Relaxed crystal structures

KLiSrH4 (I4mm), relaxed in r2SCAN:
{"group": "I4mm", "cell": {"a": 3.87, "c": 13.63}, "sites": [["K", "2a", 0, 0, 0.345], ["Sr", "2a", 0, 0, 0.6155], ["Li", "2a", 0, 0, -0.0109], ["H", "4b", 0, 0.5, 0.0003], ["H", "2a", 0, 0, 0.1428], ["H", "2a", 0, 0, 0.7992]]}

Li2CaH4 (Cmmm), relaxed in r2SCAN:
{"group": "Cmmm", "cell": {"a": 4.003, "b": 10.4, "c": 3.683}, "sites": [["Ca", "2a", 0, 0, 0], ["Li", "4j", 0, 0.3235, 0.5], ["H", "4i", 0, 0.3803, 0], ["H", "4j", 0, 0.1389, 0.5]]}

Li2CaH4 (Cm), relaxed in r2SCAN:
{"group": "Cm", "cell": {"a": 12.08, "b": 3.549, "c": 3.583, "beta": 106.37}, "sites": [["Li", "2a", 0, 0, 0], ["Li", "2a", 0.374, 0, 0.2384], ["Ca", "2a", 0.6558, 0, 0.6599], ["H", "2a", 0.0345, 0, 0.5401], ["H", "2a", 0.2058, 0, 0.2171], ["H", "2a", 0.5287, 0, 0.0485], ["H", "2a", 0.845, 0, 0.9419]]}

Li2SrH4 (Cmmm), relaxed in r2SCAN:
{"group": "Cmmm", "cell": {"a": 4.227, "b": 10.901, "c": 3.831}, "sites": [["Sr", "2a", 0, 0, 0], ["Li", "4j", 0, 0.3184, 0.5], ["H", "4i", 0, 0.3761, 0], ["H", "4j", 0, 0.1453, 0.5]]}

Na2CaH4 (Cmmm), relaxed in r2SCAN:
{"group": "Cmmm", "cell": {"a": 4.302, "b": 11.678, "c": 4.035}, "sites": [["Ca", "2a", 0, 0, 0], ["Na", "4j", 0, 0.3313, 0.5], ["H", "4i", 0, 0.3936, 0], ["H", "4j", 0, 0.1196, 0.5]]}
